Relaxed point defects in Al2Si4O11 (P-1)

Each is one defect in a periodic cell, named by the atoms that it adds and removes. Nearby atoms may have rearranged, and its site needn't be the most stable one. Unless it was free, the lattice is the bulk crystal's, which may come from another functional.

One O vacancy (Al8O43Si16, charge +2), relaxed in r2SCAN+rVV10:
67
Lattice="10.3635 0.0062 0.0356 0.7719 4.7227 -9.2026 4.9682 9.111 0.0034" pbc="T T T"
O 5.952 4.732 -9.184
Al 2.677 5.857 -9.196
Al 4.734 10.077 -9.173
Al 9.516 12.924 -9.157
O 8.782 5.002 -8.106
O 12.021 6.929 -8.095
O 3.612 5.048 -7.975
O 6.857 7.023 -8.041
O 6.003 9.582 -8.004
O 11.17 9.581 -8.022
O 14.457 11.492 -7.961
O 9.334 11.566 -8.002
Si 8.991 5.243 -6.45
Si 3.849 5.277 -6.351
Si 6.529 6.898 -6.436
Si 11.7 6.851 -6.447
Si 6.279 9.83 -6.402
Si 11.422 9.815 -6.411
Si 8.973 11.431 -6.407
O 10.237 6.231 -6.258
Si 14.133 11.384 -6.342
O 7.477 10.883 -6.181
O 5.061 6.304 -6.147
O 12.648 10.824 -6.143
O 7.646 5.885 -5.854
O 4.126 3.806 -5.759
O 9.273 3.793 -5.804
O 2.462 5.908 -5.814
O 11.774 8.339 -5.837
O 6.632 8.375 -5.783
O 4.911 10.429 -5.761
O 10.068 10.423 -5.774
O 6.036 3.423 -3.391
O 11.193 3.415 -3.404
O 9.473 5.47 -3.381
O 11.976 10.039 -3.404
O 6.836 10.052 -3.363
O 4.329 5.508 -3.327
O 13.646 7.941 -3.347
O 8.461 7.96 -3.309
O 3.455 3.025 -3.018
O 8.626 2.963 -2.984
O 11.047 7.537 -3.021
O 5.87 7.613 -2.909
Si 7.13 2.414 -2.758
Si 1.972 2.461 -2.823
Si 4.683 4.032 -2.753
Si 9.825 4.013 -2.762
Si 12.255 8.568 -2.813
Si 9.578 6.947 -2.728
Si 4.407 6.996 -2.716
Si 7.115 8.603 -2.716
O 6.77 2.28 -1.163
O 1.646 2.351 -1.205
O 10.103 4.262 -1.16
O 12.487 8.794 -1.187
O 4.938 4.267 -1.143
O 9.253 6.824 -1.123
O 4.086 6.919 -1.067
O 7.322 8.842 -1.059
Al 6.587 0.922 -0.007
Al 6.238 3.714 0.015
Al 11.372 3.768 0.008
O 2.485 4.559 -0.005
O 7.668 4.562 0.018
Al 9.097 5.41 0.023
Al 13.428 7.989 0.032

One Al vacancy (Al7O44Si16, charge -3), loosely relaxed in r2SCAN+rVV10:
67
Lattice="10.3635 0.0062 0.0356 0.7719 4.7227 -9.2026 4.9682 9.111 0.0034" pbc="T T T"
Al 9.935 10.099 -9.113
Al 14.303 12.981 -9.058
O 8.466 9.245 -8.964
O 10.333 4.98 -8.17
O 6.591 7.021 -8.155
O 5.929 9.672 -8.096
O 14.302 11.458 -8.05
O 8 4.726 -8.02
O 11.254 9.698 -7.976
O 9.361 11.657 -8.03
O 3.921 5.145 -7.918
O 12.243 7.28 -7.841
Si 9.352 5.295 -6.833
Si 6.724 6.902 -6.516
Si 6.239 9.893 -6.503
Si 8.963 11.509 -6.456
Si 4.059 5.336 -6.365
Si 11.43 9.859 -6.371
Si 14.087 11.494 -6.423
Si 11.912 6.955 -6.341
O 7.465 10.91 -6.271
O 8.179 6.348 -6.175
O 10.574 6.145 -6.018
O 12.638 10.9 -6.045
O 9.281 3.885 -5.91
O 5.491 6.029 -5.946
O 6.579 8.424 -5.932
O 4.883 10.501 -5.852
O 10.036 10.484 -5.793
O 4.072 3.825 -5.693
O 2.846 6.195 -5.711
O 11.753 8.457 -5.63
O 11.207 3.193 -3.36
O 6.019 3.459 -3.379
O 13.617 7.985 -3.369
O 11.887 10.056 -3.382
O 9.629 5.331 -3.305
O 4.209 5.494 -3.285
O 8.438 7.697 -3.339
O 7.008 9.89 -3.323
O 5.815 7.549 -3.159
O 8.603 2.929 -3
O 3.462 2.95 -2.982
O 11.063 7.506 -3.015
Si 12.224 8.582 -2.792
Si 2.007 2.27 -2.667
Si 7.099 2.422 -2.742
Si 9.897 3.867 -2.68
Si 4.622 4.023 -2.746
Si 9.632 6.828 -2.682
Si 4.369 7.016 -2.739
Si 7.122 8.397 -2.669
O 1.642 2.172 -1.15
O 4.978 4.327 -1.173
O 12.519 8.855 -1.211
O 6.775 2.321 -1.148
O 10.071 4.058 -1.063
O 9.379 6.681 -1.097
O 4.109 7.007 -1.102
O 7.181 8.313 -1.088
O 9.873 9.258 -0.719
O 12.785 4.669 -0.377
Al 6.32 0.835 -0.102
Al 11.546 3.523 -0.052
Al 3.864 5.463 -0.073
Al 6.216 3.738 0.014
Al 8.553 8.406 0.001

One Al vacancy (Al7O44Si16, charge -2, atomic moments summing to 0.9 μB), loosely relaxed in r2SCAN+rVV10:
67
Lattice="10.3635 0.0062 0.0356 0.7719 4.7227 -9.2026 4.9682 9.111 0.0034" pbc="T T T"
Al 9.929 10.114 -9.129
Al 14.302 12.882 -9.125
O 8.461 9.265 -8.995
O 10.11 5.119 -8.214
O 6.679 7.007 -8.14
O 5.943 9.633 -8.078
O 8.073 4.705 -8.015
O 11.232 9.678 -7.984
O 14.39 11.478 -8.025
O 9.363 11.656 -8.026
O 3.921 5.15 -7.938
O 12.05 7.183 -7.898
Si 9.343 5.301 -6.672
Si 6.737 6.904 -6.496
Si 6.257 9.878 -6.487
Si 8.964 11.513 -6.453
Si 4.075 5.334 -6.387
Si 11.915 6.943 -6.352
Si 11.413 9.849 -6.386
Si 14.105 11.452 -6.404
O 7.463 10.918 -6.273
O 8.184 6.33 -6.107
O 12.643 10.879 -6.081
O 5.518 6.004 -5.968
O 10.644 6.033 -5.968
O 9.283 3.852 -5.887
O 6.605 8.412 -5.909
O 2.89 6.25 -5.758
O 4.891 10.469 -5.833
O 10.039 10.489 -5.785
O 4.063 3.835 -5.702
O 11.737 8.437 -5.659
O 11.206 3.24 -3.381
O 6.022 3.462 -3.389
O 13.619 7.978 -3.358
O 11.9 10.057 -3.387
O 9.587 5.362 -3.32
O 4.214 5.488 -3.289
O 8.441 7.752 -3.346
O 6.957 9.912 -3.336
O 5.824 7.544 -3.137
O 3.458 2.947 -3.009
O 8.613 2.939 -3.02
O 11.06 7.51 -3.007
Si 7.111 2.433 -2.764
Si 4.62 4.01 -2.757
Si 12.224 8.582 -2.8
Si 1.99 2.297 -2.688
Si 9.891 3.9 -2.698
Si 9.612 6.857 -2.686
Si 4.377 7.004 -2.748
Si 7.116 8.432 -2.671
O 1.643 2.218 -1.166
O 6.788 2.329 -1.166
O 4.956 4.297 -1.169
O 12.531 8.858 -1.209
O 10.07 4.1 -1.085
O 9.351 6.713 -1.1
O 4.107 6.982 -1.098
O 7.187 8.374 -1.089
O 9.932 9.23 -0.652
O 12.77 4.667 -0.246
Al 6.368 0.876 -0.13
Al 3.885 5.414 -0.054
Al 11.503 3.524 -0.043
Al 6.229 3.739 0.006
Al 8.562 8.395 -0.002

One Si vacancy (Al8O44Si15, charge -4), loosely relaxed in r2SCAN+rVV10:
67
Lattice="10.3635 0.0062 0.0356 0.7719 4.7227 -9.2026 4.9682 9.111 0.0034" pbc="T T T"
O 8.378 9.307 -9.172
Al 9.901 10.048 -9.169
Al 12.191 8.249 -9.104
O 3.243 9.147 -9.148
O 6.127 4.689 -9.017
Al 2.328 5.354 -8.983
Al 9.609 13.012 -8.932
O 5.819 13.64 -8.9
O 6.657 7.197 -8.157
O 5.834 9.811 -8.233
O 8.726 5.321 -8.097
O 14.138 11.709 -8.089
O 11.148 9.437 -7.976
O 9.411 11.466 -8.006
O 12.058 6.906 -7.907
O 3.576 4.906 -7.751
Si 6.071 9.996 -6.628
Si 8.863 5.434 -6.499
Si 6.342 7.039 -6.548
Si 8.922 11.316 -6.466
Si 13.908 11.568 -6.517
Si 11.364 9.719 -6.373
Si 11.677 6.789 -6.33
O 7.376 10.904 -6.333
O 4.966 6.327 -6.209
O 12.492 10.855 -6.157
O 10.16 6.299 -6.099
O 6.344 8.552 -5.979
O 4.784 10.702 -5.958
O 7.562 6.183 -5.912
O 8.954 3.943 -5.848
Si 3.852 5.203 -5.81
O 9.915 10.202 -5.818
O 4.199 3.59 -5.746
O 2.301 5.74 -5.679
O 11.766 8.297 -5.738
O 4.089 5.25 -4.064
O 13.924 8.601 -3.695
O 5.914 3.436 -3.523
O 11.785 10.095 -3.38
O 11.117 3.04 -3.24
O 9.876 5.427 -3.219
O 7.037 9.788 -3.215
O 9.015 8.066 -3.11
O 8.48 3.12 -2.995
Si 4.524 4.138 -3.01
O 3.353 2.966 -2.904
O 6.6 7.019 -2.887
Si 6.988 2.468 -2.82
O 11.516 7.484 -2.828
Si 12.65 8.712 -2.847
Si 9.861 3.895 -2.669
Si 1.985 2.162 -2.619
Si 10.034 6.946 -2.552
Si 7.432 8.276 -2.596
O 4.836 4.474 -1.413
O 3.673 6.916 -1.265
O 6.595 2.434 -1.224
O 12.757 9.196 -1.224
O 1.629 2.064 -1.017
O 10.068 4.013 -1.044
O 9.612 6.716 -0.984
O 7.598 8.693 -0.951
Al 3.707 5.557 -0.254
Al 6.059 3.898 -0.157
Al 6.654 1.017 -0.077
Al 13.905 8.277 -0.147

One interstitial O atom (Al8O45Si16, charge -2), loosely relaxed in r2SCAN+rVV10:
69
Lattice="10.3635 0.0062 0.0356 0.7719 4.7227 -9.2026 4.9682 9.111 0.0034" pbc="T T T"
Al 9.91 10.071 -9.164
O 5.976 4.718 -9.121
Al 2.193 5.633 -9.139
Al 7.427 5.573 -9.131
Al 6.951 8.471 -9.138
Al 12.506 8.619 -9.121
Al 4.346 9.913 -9.148
Al 14.714 12.896 -9.129
Al 9.494 12.973 -9.134
O 5.766 13.801 -9.141
O 11.885 7.05 -8.056
O 6.012 9.698 -8.068
O 3.523 5.094 -8.014
O 8.729 5.086 -7.984
O 6.847 7.044 -8
O 3.494 8.831 -8.006
O 11.25 9.757 -8.01
O 9.268 11.585 -8.006
O 14.304 11.556 -8.006
Si 11.668 6.959 -6.461
Si 6.206 9.879 -6.475
Si 3.784 5.333 -6.421
Si 8.99 5.312 -6.39
Si 6.497 6.926 -6.413
Si 11.442 9.898 -6.403
Si 14.082 11.445 -6.402
Si 8.919 11.468 -6.42
O 7.456 10.863 -6.152
O 5.083 6.229 -6.135
O 10.243 6.274 -6.105
O 12.609 10.933 -5.997
O 9.254 3.839 -5.781
O 4.023 3.853 -5.794
O 2.463 6.034 -5.814
O 7.659 6 -5.757
O 6.519 8.423 -5.804
O 11.665 8.425 -5.773
O 4.891 10.531 -5.793
O 10.051 10.5 -5.786
O 6.019 3.289 -3.29
O 11.184 3.25 -3.279
O 4.439 5.385 -3.296
O 9.611 5.397 -3.26
O 8.509 7.836 -3.303
O 6.85 9.951 -3.286
O 12.097 9.959 -3.279
O 13.71 7.814 -3.246
O 3.458 2.891 -3.103
O 8.616 2.982 -2.944
O 5.93 7.488 -2.94
O 11.092 7.561 -2.94
Si 7.172 2.348 -2.659
Si 2.004 2.35 -2.676
Si 4.635 3.904 -2.675
Si 9.664 6.894 -2.651
Si 7.159 8.487 -2.67
Si 9.884 3.931 -2.598
Si 4.477 6.849 -2.602
Si 12.369 8.488 -2.648
O 6.839 2.23 -1.07
O 1.803 2.251 -1.069
O 4.805 4.019 -1.062
O 12.577 4.993 -1.051
O 9.324 6.789 -1.062
O 7.424 8.735 -1.081
O 12.622 8.735 -1.054
O 10.071 4.087 -1.001
O 4.228 6.748 -1.013
O 7.635 4.591 -0.011

One interstitial Al atom (Al9O44Si16, charge +3), loosely relaxed in r2SCAN+rVV10:
69
Lattice="10.3635 0.0062 0.0356 0.7719 4.7227 -9.2026 4.9682 9.111 0.0034" pbc="T T T"
Al 12.311 8.326 -9.073
O 8.748 9.357 -9.06
Al 4.756 9.981 -9.085
O 15.845 13.651 -9.147
O 3.779 8.422 -8.728
Al 4.686 6.802 -8.546
O 8.375 4.961 -8.051
O 3.434 5.377 -8.106
O 11.723 6.949 -8.076
O 6.53 7.216 -8.091
O 9.539 11.796 -8.068
O 11.549 9.748 -8.036
O 6.214 9.797 -8.049
O 14.281 11.355 -8.003
Si 8.725 5.257 -6.465
O 4.793 6.589 -6.498
Si 11.399 6.873 -6.464
Si 9.139 11.609 -6.484
Si 3.596 5.413 -6.415
Si 6.398 7.069 -6.411
Si 11.562 9.862 -6.376
Si 6.436 10.024 -6.432
Si 14.175 11.413 -6.347
O 9.916 6.312 -6.236
O 7.698 10.974 -6.201
O 4.155 4.019 -5.885
O 7.352 5.917 -5.864
O 12.865 10.635 -5.881
O 10.26 10.656 -5.856
O 9.124 3.832 -5.845
O 2.193 5.905 -5.841
O 11.579 8.344 -5.843
O 6.622 8.52 -5.796
O 5.119 10.682 -5.798
O 4.315 5.335 -3.381
O 8.272 7.724 -3.352
O 6.185 3.403 -3.307
O 11.395 3.383 -3.329
O 9.604 5.426 -3.331
O 13.521 7.778 -3.331
O 6.828 9.935 -3.335
O 12.115 10.061 -3.27
O 10.905 7.713 -3.23
O 5.694 7.505 -2.904
O 3.586 2.824 -2.828
O 8.824 2.972 -2.839
Si 9.57 6.948 -2.81
Si 12.206 8.529 -2.789
Si 2.053 2.303 -2.719
Si 7.323 2.434 -2.669
Si 4.774 3.924 -2.716
Si 10.047 4.013 -2.687
Si 4.262 6.809 -2.698
Si 6.978 8.441 -2.719
O 9.46 6.966 -1.152
O 1.64 2.165 -1.108
O 5.05 4.228 -1.101
O 10.437 4.364 -1.109
O 3.789 6.583 -1.13
O 12.275 8.626 -1.124
O 7.218 8.663 -1.089
O 6.973 2.347 -1.044
O 4.762 0.659 -0.213
Al 1.131 0.747 -0.051
Al 6.54 0.88 -0.136
Al 8.684 8.313 -0.148
Al 6.477 3.893 0.007
Al 9.406 5.534 0.024
Al 13.615 8.064 0.035

One interstitial Al atom (Al9O44Si16, charge +2, atomic moments summing to 0.5 μB), loosely relaxed in r2SCAN+rVV10:
69
Lattice="10.3635 0.0062 0.0356 0.7719 4.7227 -9.2026 4.9682 9.111 0.0034" pbc="T T T"
Al 10.109 10.239 -9.164
Al 14.44 12.838 -9.163
Al 12.286 8.383 -9.087
O 8.712 9.3 -9.082
Al 4.742 10.035 -9.102
Al 4.704 6.81 -8.883
O 3.659 8.645 -8.783
O 3.4 5.177 -8.097
O 11.8 6.971 -8.06
O 6.69 7.143 -8.08
O 8.466 4.954 -8.02
O 6.181 9.746 -8.037
O 11.456 9.737 -8.018
O 14.344 11.428 -7.996
O 9.474 11.704 -8.034
O 4.837 6.491 -6.491
Si 11.467 6.872 -6.453
Si 8.781 5.253 -6.43
Si 3.635 5.359 -6.447
Si 6.406 6.992 -6.437
Si 11.542 9.855 -6.369
Si 6.403 9.953 -6.419
Si 14.189 11.422 -6.351
Si 9.106 11.552 -6.441
O 9.99 6.291 -6.225
O 7.681 10.88 -6.165
O 12.854 10.655 -5.942
O 9.159 3.824 -5.795
O 4.123 3.956 -5.845
O 2.258 5.911 -5.839
O 7.405 5.895 -5.831
O 11.597 8.344 -5.815
O 6.566 8.451 -5.794
O 5.1 10.646 -5.787
O 10.252 10.634 -5.799
O 11.339 3.409 -3.352
O 4.344 5.388 -3.394
O 8.29 7.766 -3.376
O 6.845 9.984 -3.367
O 6.145 3.396 -3.329
O 9.573 5.453 -3.339
O 13.52 7.8 -3.342
O 12.116 10.062 -3.304
O 10.91 7.712 -3.141
O 3.532 2.915 -2.859
O 5.707 7.57 -2.927
O 8.773 3 -2.839
Si 9.548 6.964 -2.779
Si 12.218 8.549 -2.765
Si 2.018 2.353 -2.732
Si 7.28 2.432 -2.681
Si 4.758 3.968 -2.724
Si 10 4.036 -2.689
Si 4.285 6.859 -2.711
Si 7 8.494 -2.742
O 1.551 2.204 -1.145
O 6.921 2.32 -1.073
O 5.071 4.302 -1.126
O 10.384 4.387 -1.116
O 3.832 6.649 -1.138
O 9.373 6.936 -1.134
O 7.251 8.707 -1.124
O 12.343 8.675 -1.114
O 4.873 0.454 -0.061
Al 1.179 0.775 -0.051
Al 6.581 0.882 -0.057
Al 8.634 8.28 -0.065
Al 6.44 3.851 0.011
O 15.111 8.983 0.022

One interstitial Si atom (Al8O44Si17, charge +4), loosely relaxed in r2SCAN+rVV10:
69
Lattice="10.3635 0.0062 0.0356 0.7719 4.7227 -9.2026 4.9682 9.111 0.0034" pbc="T T T"
Al 12.146 8.38 -9.138
Al 4.623 10.045 -9.125
Al 14.445 12.914 -9.096
Al 7.317 5.634 -8.998
O 3.287 9.065 -8.844
O 5.783 4.786 -8.321
O 3.397 5.053 -8.127
O 11.865 6.813 -8.057
O 11.057 9.51 -8.052
O 9.199 11.503 -8.144
O 8.754 5.096 -7.996
O 6.828 7.138 -7.964
O 6.055 9.697 -8.036
O 14.417 11.573 -7.955
Si 4.636 5.1 -7.088
Si 11.285 9.768 -6.454
Si 8.939 11.489 -6.511
Si 11.663 6.817 -6.413
Si 6.249 10.032 -6.433
Si 13.992 11.367 -6.368
Si 8.985 5.214 -6.321
Si 6.68 7.136 -6.348
O 12.561 10.693 -6.177
O 7.395 11.149 -6.198
O 10.42 5.874 -6.063
O 4.426 3.897 -6.046
O 5.064 6.444 -6.033
O 7.735 6.095 -5.759
O 11.506 8.297 -5.822
O 9.935 10.421 -5.846
O 4.831 10.465 -5.791
O 8.952 3.736 -5.718
O 6.667 8.595 -5.727
O 2.613 6.262 -5.571
Si 3.83 6.503 -4.59
O 4.446 5.48 -3.568
O 11.083 3.32 -3.453
O 6.975 10.086 -3.464
O 8.68 7.949 -3.443
O 5.978 3.293 -3.348
O 9.383 5.388 -3.345
O 13.861 7.856 -3.347
O 12.018 9.916 -3.318
O 3.328 3.184 -3.068
O 11.238 7.302 -3.105
O 6.044 7.656 -2.956
Si 7.364 8.657 -2.871
Si 1.917 2.468 -2.827
O 8.566 2.862 -2.808
Si 4.655 4.03 -2.79
Si 9.696 6.862 -2.79
Si 7.068 2.315 -2.664
Si 9.77 3.927 -2.724
Si 12.259 8.462 -2.716
Si 4.739 7.766 -2.048
O 1.563 2.275 -1.221
O 4.848 4.294 -1.185
O 10.19 4.273 -1.174
O 7.529 8.856 -1.232
O 6.572 2.134 -1.09
O 3.952 6.75 -1.091
O 9.467 6.917 -1.144
O 12.349 8.646 -1.063
O 4.836 8.959 -0.834
O 7.633 4.575 -0.367
Al 1.393 0.854 -0.171
Al 9.097 5.359 -0.082
Al 8.667 8.138 -0.064
Al 6.188 3.789 -0.048

One interstitial Si atom (Al8O44Si17, charge +3, atomic moments summing to 0.6 μB), loosely relaxed in r2SCAN+rVV10:
69
Lattice="10.3635 0.0062 0.0356 0.7719 4.7227 -9.2026 4.9682 9.111 0.0034" pbc="T T T"
Al 12.164 8.332 -9.154
Al 4.59 10.118 -9.149
Al 7.316 5.667 -9.012
Al 14.421 12.967 -9.049
O 3.261 9.117 -8.901
O 5.823 4.711 -8.38
O 9.236 11.427 -8.152
O 3.421 4.925 -8.127
O 11.931 6.784 -8.075
O 6.002 9.694 -8.05
O 8.767 5.149 -7.955
O 6.892 7.159 -7.989
O 11.06 9.427 -8.05
O 14.364 11.604 -7.928
Si 4.696 4.964 -7.132
Si 8.958 11.388 -6.525
Si 11.768 6.735 -6.43
Si 6.724 7.11 -6.385
Si 11.304 9.681 -6.45
Si 6.211 10.007 -6.444
Si 9.034 5.23 -6.301
Si 13.96 11.373 -6.348
O 5.224 6.26 -6.195
O 12.534 10.674 -6.165
O 7.403 11.085 -6.225
O 4.502 3.774 -6.07
O 10.511 5.803 -6.079
O 9.918 10.281 -5.86
O 11.603 8.217 -5.83
O 4.819 10.49 -5.788
O 8.907 3.747 -5.702
O 2.732 6.105 -5.72
O 7.851 6.186 -5.735
O 6.596 8.559 -5.75
Si 3.991 6.595 -4.816
O 4.374 5.589 -3.633
O 7.115 10.078 -3.47
O 11.011 3.164 -3.438
O 5.904 3.41 -3.381
O 9.491 5.352 -3.356
O 8.655 7.858 -3.429
O 11.758 9.986 -3.265
O 3.255 3.308 -3.079
O 11.26 7.372 -3.026
O 13.799 8.332 -2.991
O 5.991 7.734 -2.871
Si 7.37 8.622 -2.854
Si 1.936 2.443 -2.827
O 8.456 2.89 -2.842
Si 4.585 4.167 -2.829
Si 9.744 6.835 -2.784
Si 6.937 2.388 -2.679
Si 9.736 3.862 -2.731
Si 12.22 8.599 -2.603
Si 4.659 7.933 -2.002
O 1.629 2.238 -1.215
O 10.15 4.164 -1.169
O 4.811 4.403 -1.219
O 7.587 8.841 -1.23
O 6.466 2.212 -1.099
O 9.482 6.835 -1.145
O 3.933 6.847 -1.041
O 12.242 8.751 -0.936
O 4.856 9.025 -0.699
O 7.6 4.59 -0.381
Al 1.444 0.812 -0.151
Al 6.14 3.823 -0.083
Al 9.1 5.291 -0.084
Al 8.7 8.065 -0.083

O in place of one Al atom (Al7O45Si16, charge +1, atomic moments summing to 1.7 μB), loosely relaxed in r2SCAN+rVV10:
68
Lattice="10.3635 0.0062 0.0356 0.7719 4.7227 -9.2026 4.9682 9.111 0.0034" pbc="T T T"
Al 7.021 8.426 -9.177
Al 9.909 10.134 -9.164
Al 9.347 12.936 -9.166
Al 7.41 5.633 -9.14
Al 12.142 8.356 -9.145
O 10.895 13.802 -9.148
O 3.919 5.156 -8.061
O 8.767 5.044 -8.031
O 6.814 6.996 -8.02
O 11.732 7.081 -8.033
O 6.033 9.609 -8.028
O 11.242 9.661 -8.018
O 9.321 11.561 -8.006
O 14.514 11.553 -8.017
Si 3.901 5.341 -6.453
Si 8.996 5.276 -6.381
Si 6.527 6.929 -6.389
Si 11.659 6.892 -6.449
Si 11.454 9.833 -6.398
Si 6.329 9.877 -6.425
Si 14.173 11.417 -6.389
Si 9.009 11.491 -6.402
O 12.711 10.82 -6.166
O 7.514 10.926 -6.167
O 10.226 6.24 -6.076
O 5.058 6.397 -6.04
O 2.477 5.919 -5.947
O 9.276 3.799 -5.791
O 4.161 3.873 -5.789
O 7.63 5.905 -5.807
O 6.706 8.429 -5.816
O 11.764 8.374 -5.766
O 4.95 10.459 -5.806
O 10.117 10.493 -5.767
O 8.431 7.869 -3.356
O 6.125 3.444 -3.336
O 11.255 3.363 -3.346
O 9.49 5.407 -3.329
O 4.318 5.458 -3.345
O 13.59 7.908 -3.313
O 11.979 10.023 -3.333
O 6.851 10.029 -3.172
O 3.551 2.949 -3.129
O 5.818 7.599 -3.123
O 11.012 7.535 -3.028
O 8.688 2.899 -2.928
Si 4.712 3.997 -2.775
Si 4.4 6.961 -2.779
Si 12.219 8.538 -2.753
Si 7.183 2.396 -2.706
Si 2.071 2.457 -2.707
Si 9.889 3.959 -2.71
Si 9.562 6.907 -2.721
Si 7.087 8.501 -2.697
O 6.788 2.253 -1.113
O 1.961 2.589 -1.094
O 4.909 4.224 -1.139
O 10.131 4.226 -1.113
O 9.341 6.831 -1.096
O 4.125 6.87 -1.132
O 7.248 8.412 -1.095
O 12.403 8.722 -1.101
O 14.97 9.436 -0.616
O 0.776 0.484 -0.109
O 7.692 4.549 0.014
O 12.835 4.62 0.036
Al 4.022 5.419 -0.013
Al 13.708 8.177 -0.005

O in place of one Al atom (Al7O45Si16, charge -1), loosely relaxed in r2SCAN+rVV10:
68
Lattice="10.3635 0.0062 0.0356 0.7719 4.7227 -9.2026 4.9682 9.111 0.0034" pbc="T T T"
Al 7.021 8.423 -9.177
Al 4.694 10.077 -9.183
Al 9.893 10.177 -9.153
O 8.459 9.286 -9.137
Al 14.647 12.904 -9.142
Al 9.454 13.116 -9.129
O 13.61 9.28 -8.983
O 5.968 13.456 -8.75
O 8.77 5.058 -8.042
O 3.794 5.188 -8.046
O 6.8 6.987 -8.045
O 11.63 7.156 -8.046
O 6.025 9.61 -8.044
O 11.174 9.756 -7.999
O 14.499 11.558 -7.997
O 9.312 11.667 -8.018
Si 3.783 5.405 -6.49
Si 11.578 6.97 -6.486
Si 8.969 5.285 -6.404
Si 6.475 6.912 -6.432
Si 6.314 9.876 -6.45
Si 11.4 9.898 -6.408
Si 14.151 11.418 -6.399
Si 8.97 11.576 -6.426
O 7.507 10.916 -6.201
O 10.166 6.277 -6.068
O 12.696 10.829 -6.111
O 5.005 6.411 -6.048
O 2.414 6.055 -5.914
O 9.25 3.81 -5.8
O 4.024 3.942 -5.772
O 7.578 5.885 -5.833
O 6.685 8.415 -5.844
O 4.941 10.463 -5.812
O 10.097 10.624 -5.751
O 11.621 8.437 -5.742
O 11.242 3.383 -3.441
O 9.565 5.472 -3.36
O 13.627 7.849 -3.373
O 8.465 7.904 -3.356
O 6.087 3.386 -3.345
O 4.317 5.396 -3.345
O 6.825 9.988 -3.332
O 12.067 10.032 -3.333
O 3.502 2.897 -3.1
O 5.842 7.521 -3.112
O 8.684 2.997 -2.948
O 11.064 7.591 -2.887
Si 4.676 3.93 -2.754
Si 4.403 6.894 -2.772
Si 7.075 8.501 -2.78
Si 1.986 2.405 -2.746
Si 7.21 2.412 -2.704
Si 9.929 4.016 -2.722
Si 9.599 6.949 -2.685
Si 12.328 8.558 -2.722
O 1.715 2.419 -1.208
O 6.855 2.281 -1.113
O 4.913 4.185 -1.14
O 10.164 4.299 -1.133
O 4.121 6.809 -1.143
O 9.208 6.822 -1.122
O 7.231 8.458 -1.121
O 12.734 8.842 -1.145
O 0.899 0.265 -0.5
O 10.219 9.072 -0.26
Al 6.641 0.866 0.001
Al 11.453 3.59 0.002

O in place of one Al atom (Al7O45Si16, charge -3), loosely relaxed in r2SCAN+rVV10:
68
Lattice="10.3635 0.0062 0.0356 0.7719 4.7227 -9.2026 4.9682 9.111 0.0034" pbc="T T T"
Al 7.048 8.404 -9.155
O 10.75 5.229 -9.149
Al 9.94 10.161 -9.15
Al 14.588 12.992 -9.104
O 8.487 9.277 -8.995
O 8.399 4.905 -8.059
O 6.724 6.963 -8.087
O 5.959 9.591 -8.073
O 9.316 11.734 -8.069
O 3.8 5.247 -7.974
O 11.255 9.849 -8
O 14.391 11.478 -8.05
O 12.106 7.351 -7.904
O 10.735 4.665 -7.713
Si 9.274 5.283 -6.662
Si 6.297 9.846 -6.488
Si 8.946 11.589 -6.49
Si 3.853 5.423 -6.416
Si 6.633 6.847 -6.437
Si 11.742 7.079 -6.408
Si 11.443 9.981 -6.405
Si 14.176 11.477 -6.421
O 7.495 10.895 -6.288
O 10.251 6.5 -6.124
O 5.205 6.247 -5.971
O 12.702 10.949 -6.049
O 7.866 5.972 -5.928
O 6.697 8.396 -5.905
O 9.384 3.848 -5.826
O 3.96 3.916 -5.751
O 2.558 6.167 -5.759
O 4.93 10.447 -5.845
O 10.086 10.658 -5.799
O 11.715 8.562 -5.676
O 11.269 3.256 -3.399
O 9.632 5.348 -3.365
O 8.486 7.757 -3.411
O 6.969 9.911 -3.407
O 6.095 3.373 -3.349
O 4.329 5.42 -3.288
O 13.663 7.872 -3.338
O 12.026 9.989 -3.317
O 5.877 7.522 -3.192
O 3.528 2.9 -3.065
O 11.081 7.497 -3.066
O 8.683 2.913 -3.012
Si 2.047 2.285 -2.736
Si 7.204 2.369 -2.713
Si 4.695 3.942 -2.735
Si 9.942 3.899 -2.717
Si 9.638 6.847 -2.735
Si 4.462 6.939 -2.737
Si 7.155 8.431 -2.739
Si 12.288 8.492 -2.744
O 1.735 2.207 -1.208
O 9.362 6.705 -1.16
O 7.252 8.41 -1.166
O 12.534 8.68 -1.151
O 6.899 2.274 -1.113
O 10.115 4.11 -1.104
O 4.998 4.196 -1.144
O 4.254 6.903 -1.102
O 9.985 9.24 -0.549
O 12.811 4.684 -0.354
Al 6.488 0.805 -0.078
Al 11.572 3.526 -0.13
Al 3.917 5.417 -0.057
Al 8.538 8.496 0.004
